Relaxed structures from a DFT study of a C dangling bond (backed by three Si) near the interface of SiO2 on the polar faces of 4H-SiC (model 3)

They can include metastable forms and reference structures, such as a clean host or a free molecule. Learned potentials proposed many of the starting structures, and made any amorphous part.

A periodic cell (C182H15O124Si238, charge +1), relaxed in HSE06:
559
Lattice="10.6704 11.089 0 -11.524 11.089 0 -0.2774 0.1456 26.3739" pbc="T T T"
C 4.111 4.492 0.615
C 3.269 7.475 0.585
C 3.69 15.587 0.607
C 2.845 18.579 0.59
C -0.973 3.011 0.736
C 1.155 5.211 0.743
C 5.506 9.643 0.685
C -5.598 9.654 0.688
C -3.495 11.882 0.67
C 7.602 11.876 0.681
C -6.501 12.617 0.711
C 4.599 12.618 0.703
C -1.396 14.106 0.732
C -4.398 14.853 0.686
C 6.702 14.855 0.676
C 0.725 16.312 0.749
C 0.035 0.054 0.755
C 1.955 2.18 0.754
C -1.818 5.965 0.792
C -4.789 6.714 0.767
C 6.307 6.706 0.769
C -2.588 8.97 0.826
C 8.509 8.98 0.817
C -8.69 10.414 0.838
C 2.409 10.415 0.84
C -0.388 11.147 0.754
C 1.53 13.27 0.755
C -2.231 17.058 0.794
C -0.096 19.262 0.797
C 0.334 8.165 1.158
Si -7.815 13.838 1.25
Si 3.286 13.845 1.244
Si 0.721 3.481 1.346
Si -2.262 4.23 1.325
Si 2.866 5.733 1.276
Si -6.094 7.947 1.304
Si 5.019 7.94 1.308
Si -6.919 10.889 1.294
Si 4.195 10.89 1.284
Si 9.341 12.348 1.283
Si -1.764 12.367 1.281
Si -4.794 13.119 1.317
Si 6.308 13.116 1.313
Si 0.298 14.591 1.342
Si -2.682 15.336 1.325
Si -5.683 16.068 1.313
Si 5.414 16.072 1.305
Si 2.435 16.834 1.268
Si -0.129 6.382 1.375
Si -3.082 7.202 1.366
Si 2.102 8.673 1.405
Si -0.921 9.502 1.443
Si -3.934 10.189 1.361
Si 7.175 10.181 1.374
Si -0.535 17.547 1.373
Si -3.497 18.294 1.352
Si 1.599 19.749 1.379
Si -1.298 20.533 1.413
Si -9.904 11.63 1.629
Si 1.199 11.641 1.632
C 0.744 3.497 3.233
C -2.248 4.236 3.216
C 2.88 5.731 3.182
C -3.085 7.215 3.241
C -6.092 7.943 3.2
C 5.006 7.94 3.201
C -3.933 10.162 3.235
C 7.164 10.162 3.244
C -6.934 10.889 3.204
C 4.167 10.89 3.197
C -1.798 12.369 3.201
C 9.3 12.364 3.204
C -4.8 13.111 3.203
C 6.297 13.112 3.2
C -7.806 13.85 3.172
C 3.293 13.852 3.167
C 0.318 14.588 3.231
C -2.673 15.328 3.217
C -5.671 16.069 3.199
C 5.429 16.07 3.194
C 2.455 16.821 3.178
C -3.51 18.305 3.234
C -0.099 6.473 3.272
C 2.036 8.666 3.295
C -0.921 9.429 3.321
C -0.527 17.549 3.254
C 1.61 19.756 3.263
C -1.349 20.514 3.287
C -9.913 11.632 3.417
C 1.186 11.633 3.417
Si 2.457 3.998 3.835
Si -3.53 5.472 3.844
Si 4.583 6.214 3.838
Si -5.23 11.388 3.849
Si 5.876 11.389 3.85
Si -3.091 13.604 3.84
Si 8.008 13.593 3.84
Si -6.091 14.344 3.825
Si 5.007 14.346 3.822
Si 2.029 15.094 3.83
Si -3.951 16.565 3.84
Si 4.152 17.306 3.833
Si 0.307 1.787 3.912
Si -0.543 4.714 3.865
Si 1.619 6.937 3.889
Si -1.389 7.698 3.898
Si -4.384 8.434 3.853
Si 6.725 8.432 3.853
Si -7.36 9.17 3.865
Si 3.764 9.178 3.873
Si -2.239 10.671 3.884
Si 8.878 10.651 3.877
Si -8.184 12.136 3.893
Si 2.919 12.143 3.891
Si -0.119 12.889 3.912
Si -0.962 15.828 3.863
Si 1.181 18.034 3.873
Si -1.8 18.785 3.882
Si 0.338 20.973 3.95
Si 0.77 9.9 3.968
C 2.461 4.001 5.733
C -3.523 5.476 5.734
C 4.584 6.217 5.729
C -4.379 8.429 5.741
C 6.719 8.428 5.742
C -5.225 11.383 5.739
C 5.872 11.384 5.739
C -3.089 13.602 5.734
C 8.008 13.602 5.734
C -6.084 14.345 5.719
C 5.014 14.346 5.718
C 2.034 15.091 5.73
C -3.949 16.565 5.732
C 4.158 17.307 5.726
C 0.318 1.789 5.787
C -0.526 4.744 5.752
C 1.61 6.951 5.77
C -1.38 7.696 5.776
C -7.36 9.174 5.756
C 3.738 9.175 5.759
C 0.76 9.903 5.829
C -2.231 10.649 5.768
C 8.867 10.648 5.765
C -8.197 12.135 5.774
C 2.901 12.136 5.772
C -0.108 12.878 5.786
C -0.953 15.829 5.753
C 1.183 18.041 5.762
C -1.806 18.785 5.769
C 0.332 20.99 5.819
Si 6.295 13.112 6.35
Si 5.434 16.073 6.35
Si 0.759 3.512 6.387
Si -2.239 4.243 6.357
Si 2.89 5.718 6.382
Si -0.097 6.465 6.396
Si -3.096 7.2 6.372
Si -6.087 7.936 6.372
Si 5.016 7.933 6.375
Si 2.042 8.67 6.419
Si -0.957 9.418 6.421
Si -3.947 10.148 6.374
Si 7.156 10.148 6.372
Si -6.927 10.893 6.385
Si 4.172 10.899 6.387
Si -9.914 11.641 6.407
Si 1.185 11.649 6.412
Si -1.812 12.379 6.387
Si 9.285 12.373 6.385
Si -4.802 13.111 6.35
Si -7.782 13.861 6.371
Si 3.314 13.866 6.37
Si 0.33 14.607 6.386
Si -2.661 15.334 6.357
Si -5.658 16.071 6.35
Si 2.459 16.811 6.375
Si -0.523 17.555 6.389
Si -3.516 18.289 6.369
Si 1.612 19.758 6.412
Si -1.382 20.504 6.414
C -2.224 4.249 8.233
C -3.084 7.203 8.248
C -4.803 13.107 8.228
C 6.294 13.107 8.228
C -7.791 13.862 8.248
C 3.307 13.862 8.247
C -2.652 15.337 8.234
C -5.662 16.074 8.232
C 5.435 16.074 8.231
C -3.51 18.292 8.248
C 0.761 3.515 8.27
C 2.883 5.724 8.265
C -0.09 6.476 8.278
C -6.088 7.933 8.256
C 5.009 7.933 8.257
C 2.036 8.675 8.3
C -0.952 9.42 8.303
C -3.94 10.14 8.255
C 7.157 10.139 8.255
C -6.935 10.891 8.262
C 4.163 10.891 8.262
C -9.919 11.643 8.296
C 1.179 11.644 8.298
C -1.807 12.369 8.256
C 9.289 12.369 8.255
C 0.335 14.603 8.271
C 2.456 16.813 8.262
C -0.516 17.565 8.275
C 1.608 19.764 8.296
C -1.379 20.509 8.3
Si -3.942 3.753 8.831
Si -4.367 14.842 8.831
Si 2.041 2.282 8.918
Si -0.95 3.002 8.872
Si 4.154 4.488 8.888
Si 1.182 5.239 8.914
Si -1.798 5.979 8.88
Si -4.79 6.712 8.865
Si 6.31 6.711 8.866
Si 3.308 7.437 8.925
Si 0.33 8.197 8.949
Si -2.655 8.915 8.921
Si -5.653 9.657 8.883
Si 5.446 9.657 8.884
Si -8.64 10.401 8.916
Si 2.459 10.403 8.919
Si -0.535 11.148 8.932
Si 10.562 11.146 8.93
Si -3.516 11.871 8.86
Si 7.582 11.87 8.859
Si -6.521 12.625 8.87
Si 4.577 12.627 8.87
Si 1.615 13.374 8.92
Si -1.377 14.094 8.873
Si 3.725 15.578 8.886
Si 0.754 16.329 8.911
Si -2.223 17.069 8.878
Si 2.879 18.527 8.921
Si -0.097 19.285 8.945
Si -3.08 20.004 8.919
C -0.948 2.992 10.746
C -3.935 3.755 10.689
C -4.779 6.715 10.738
C -3.521 11.858 10.727
C 7.576 11.858 10.727
C -6.531 12.624 10.748
C 4.566 12.624 10.749
C -1.375 14.081 10.747
C -4.362 14.844 10.69
C -5.206 17.804 10.738
C -0.115 0.066 10.836
C 4.144 4.49 10.775
C 1.176 5.243 10.807
C -1.778 5.984 10.759
C 3.298 7.433 10.828
C -2.641 8.904 10.829
C -5.655 9.65 10.763
C 5.442 9.649 10.764
C -8.642 10.407 10.806
C 2.455 10.407 10.808
C -0.541 11.155 10.837
C -9.479 13.379 10.822
C 1.619 13.38 10.823
C 3.717 15.579 10.774
C 0.749 16.332 10.806
C -2.205 17.073 10.759
C 2.871 18.522 10.826
C -3.068 19.993 10.828
C 0.337 8.211 10.862
C -0.09 19.3 10.861
Si -2.217 4.247 11.301
Si -5.224 4.986 11.296
Si -4.803 13.111 11.273
Si 6.295 13.11 11.273
Si -2.643 15.337 11.302
Si -5.65 16.075 11.297
Si 0.738 3.518 11.406
Si -3.074 7.158 11.431
Si -6.074 7.919 11.384
Si 5.024 7.918 11.385
Si -3.943 10.139 11.38
Si 7.155 10.138 11.38
Si -6.926 10.892 11.386
Si 4.172 10.893 11.387
Si -9.918 11.65 11.434
Si 1.179 11.651 11.435
Si -1.859 12.384 11.423
Si 9.239 12.383 11.422
Si 0.311 14.608 11.406
Si -3.5 18.247 11.43
Si 2.872 5.703 11.473
Si -0.086 6.48 11.46
Si -9.047 8.699 11.489
Si 2.05 8.699 11.491
Si -0.949 9.44 11.512
Si -7.763 13.869 11.465
Si 3.334 13.87 11.465
Si 2.444 16.793 11.471
Si -0.513 17.569 11.459
Si -1.375 20.528 11.511
C -2.188 4.26 13.119
C -5.241 4.992 13.107
C -4.808 13.089 13.079
C 6.289 13.09 13.079
C -2.615 15.349 13.121
C -5.668 16.081 13.108
C 0.709 3.526 13.282
C -6.068 7.885 13.253
C 5.029 7.884 13.255
C -3.956 10.113 13.251
C 7.141 10.113 13.251
C -6.906 10.888 13.266
C 4.192 10.888 13.268
C -9.917 11.685 13.313
C 1.18 11.686 13.314
C -1.914 12.397 13.344
C 9.183 12.396 13.344
C 0.282 14.615 13.283
C 2.864 5.682 13.428
C -0.061 6.495 13.375
C -3.069 7.109 13.351
C -9.014 8.729 13.421
C 2.083 8.729 13.422
C -7.728 13.877 13.44
C 3.37 13.877 13.441
C 2.437 16.771 13.427
C -0.488 17.583 13.375
C -3.496 18.198 13.352
C -0.942 9.467 13.468
C -1.368 20.555 13.468
Si 0.238 1.803 13.831
Si -2.816 2.661 13.844
Si -4.356 8.355 13.83
Si 6.742 8.354 13.831
Si -5.199 11.426 13.76
Si 5.9 11.427 13.763
Si -0.189 12.893 13.832
Si -3.243 13.75 13.844
Si -0.584 4.768 13.879
Si -3.561 5.268 13.864
Si 4.633 6.142 13.854
Si -8.163 12.119 13.909
Si 2.935 12.119 13.911
Si -5.874 14.395 13.873
Si 5.224 14.396 13.873
Si -1.011 15.857 13.881
Si -3.988 16.357 13.864
Si 4.206 17.232 13.851
Si 2.388 3.919 14.031
Si 1.651 7.004 14.03
Si -1.383 7.689 14.004
Si -7.239 9.166 13.954
Si 3.859 9.166 13.955
Si -2.32 10.667 13.987
Si 8.778 10.666 13.987
Si 1.962 15.009 14.03
Si 1.224 18.093 14.029
Si -1.81 18.778 14.004
Si -10.289 10.001 14.06
Si 0.807 10.002 14.06
C -3.934 3.736 15.084
C -4.362 14.824 15.085
O 0.088 1.877 15.441
O -5.073 11.648 15.373
O 6.032 11.651 15.376
O -0.339 12.968 15.442
O -0.891 4.841 15.508
O -6.241 5.937 15.46
O 4.856 5.933 15.463
H -1.403 7.66 15.485
O 6.711 8.25 15.453
O -4.386 8.252 15.453
O -8.103 11.937 15.53
O 2.995 11.935 15.532
O -1.318 15.931 15.511
H -1.83 18.75 15.485
O -6.861 9.142 15.581
O 4.236 9.143 15.583
O -2.64 10.682 15.619
O 8.461 10.678 15.619
O 2.047 3.642 15.659
O 1.771 7.206 15.665
O -10.083 10.256 15.702
O 1.012 10.255 15.703
O 1.622 14.731 15.659
O 1.344 18.297 15.664
H -3.931 3.73 16.169
H -4.358 14.818 16.169
Si -3.988 11.101 16.437
Si 7.115 11.099 16.439
Si 1.011 2.657 16.506
Si -5.54 8.74 16.475
Si 5.558 8.74 16.476
Si 0.586 13.747 16.505
Si -9.128 11.267 16.584
Si 1.967 11.267 16.585
Si -0.584 4.894 17.092
Si 4.712 6.043 17.059
Si -1.008 15.983 17.096
Si 4.284 17.134 17.055
Si 1.864 6.765 17.22
Si 1.438 17.857 17.219
O -4.793 9.946 17.259
O 6.305 9.946 17.259
O -9.822 12.547 17.321
O 1.275 12.548 17.321
O -3.622 12.287 17.449
O 0.003 3.441 17.497
O 0.589 5.882 17.489
O 3.178 5.884 17.476
O -5.875 7.527 17.486
O 5.221 7.527 17.487
O 7.492 12.277 17.457
O -0.419 14.531 17.499
O 0.164 16.974 17.49
O 2.751 16.974 17.473
O -8.381 10.545 17.806
O 2.71 10.544 17.809
O -6.019 15.944 17.79
O 5.074 15.942 17.78
O -1.769 5.502 18.019
O -2.189 16.585 18.031
O 1.827 7.856 18.413
O 1.406 18.946 18.413
Si -3.921 12.746 18.945
Si 7.18 12.748 18.947
O -4.48 14.259 18.999
O 6.607 14.255 18.983
Si -5.787 15.189 19.196
Si 5.3 15.183 19.184
Si -1.468 6.278 19.438
O -0.583 7.652 19.426
Si -8.508 10.538 19.419
Si 2.576 10.541 19.421
Si -1.895 17.373 19.445
O -1.001 18.741 19.428
O -7.043 14.269 19.636
O 4.043 14.261 19.62
Si 0.915 8.222 19.712
O -4.996 11.768 19.675
O 6.112 11.765 19.679
Si 0.496 19.313 19.715
O -9.927 9.833 19.835
O 1.158 9.832 19.835
O -2.525 12.659 19.761
O 8.571 12.693 19.775
O -7.256 9.622 19.91
O 3.828 9.629 19.917
O -2.915 6.689 20.004
O -3.346 17.806 19.983
O -8.448 12.032 20.059
O 2.631 12.035 20.061
O -5.101 5.211 20.316
O -5.514 16.31 20.324
O -0.681 5.182 20.352
O -1.133 16.285 20.388
O -5.218 7.861 20.512
O 5.869 7.873 20.494
Si -4.321 6.546 20.773
Si -7.666 13.271 20.759
Si 3.422 13.273 20.753
Si -4.744 17.659 20.764
Si -6.314 8.936 21.029
Si 4.777 8.941 21.027
O 1.369 7.626 21.163
O 0.945 18.72 21.166
Si -5.239 11.687 21.284
Si 5.857 11.69 21.287
Si -2.457 12.737 21.364
Si 8.626 12.781 21.379
O -5.502 10.157 21.738
O 5.586 10.161 21.741
O -6.487 12.629 21.668
O 4.603 12.63 21.658
O -1.678 3.189 21.814
Si -0.737 4.493 21.807
O -8.588 14.138 21.758
O 2.509 14.15 21.752
O -2.052 14.219 21.799
Si -1.167 15.558 21.826
O -7.277 8.143 22.044
O 3.819 8.135 22.041
O -1.408 11.689 21.993
O 9.697 11.76 22.014
O -3.911 12.314 21.966
O 7.178 12.328 21.972
O 2.801 5.698 22.092
O 2.379 16.8 22.101
Si 2.479 7.275 22.285
O -4.398 17.498 22.341
Si 2.052 18.377 22.295
O 0.7 4.14 22.424
O -3.987 6.356 22.353
O 0.281 15.244 22.436
Si 2.299 4.252 22.615
Si 1.88 15.352 22.618
O -1.446 5.554 22.779
O -1.916 16.55 22.834
O -2.278 9.57 23.284
O 8.739 9.663 23.277
Si -2.849 5.96 23.414
Si -1.584 11.023 23.442
Si -3.286 17.096 23.428
Si 9.499 11.081 23.455
O 2.038 7.585 23.856
O 1.606 18.699 23.859
O -11.227 11.045 24.126
O -0.118 11.047 24.119
O 2.689 4.193 24.206
O 2.284 15.283 24.205
O -2.477 7.224 24.33
O -2.814 18.382 24.266
Si -2.996 8.715 24.45
Si -3.443 19.83 24.428
O -3.316 4.857 24.471
O -2.517 11.839 24.468
O 8.603 11.941 24.482
O -3.864 16.097 24.531
O 6.477 8.596 24.554
O -4.599 8.694 24.572
O -6.28 15.136 24.642
O 4.85 15.234 24.616
O -7.115 9.111 24.693
O 3.983 9.088 24.698
O 5.978 11.075 24.679
O -5.184 11.162 24.696
O 6.662 13.491 24.684
O -4.284 13.565 24.665
O 4.09 6.378 24.778
O 3.654 17.499 24.773
Si 3.186 7.711 25.038
Si 3.903 4.795 25.114
Si -7.92 7.739 25.051
Si 3.485 15.917 25.109
Si -5.713 9.71 25.208
Si 5.405 9.652 25.204
Si -3.936 12.099 25.188
Si 7.163 12.071 25.202
Si -4.78 14.975 25.209
Si 6.323 14.954 25.193
Si -10.703 11.485 25.575
Si 0.4 11.477 25.57
O 1.366 1.966 25.732
O 0.955 13.037 25.733
O -2.444 9.344 25.832
O 8.555 9.418 25.81
O 1.724 10.513 25.813
O -9.355 10.555 25.805
H -1.215 3.176 26.013
H 0.82 5.338 26.02
H -5.043 6.865 26.047
H 6.051 6.851 26.049
H -6.776 12.745 25.987
H 4.332 12.748 25.979
H -1.642 14.275 26.009
H 0.393 16.451 26.025
H -2.069 6.128 26.077
H -2.478 17.225 26.078
H -0.374 19.419 26.074
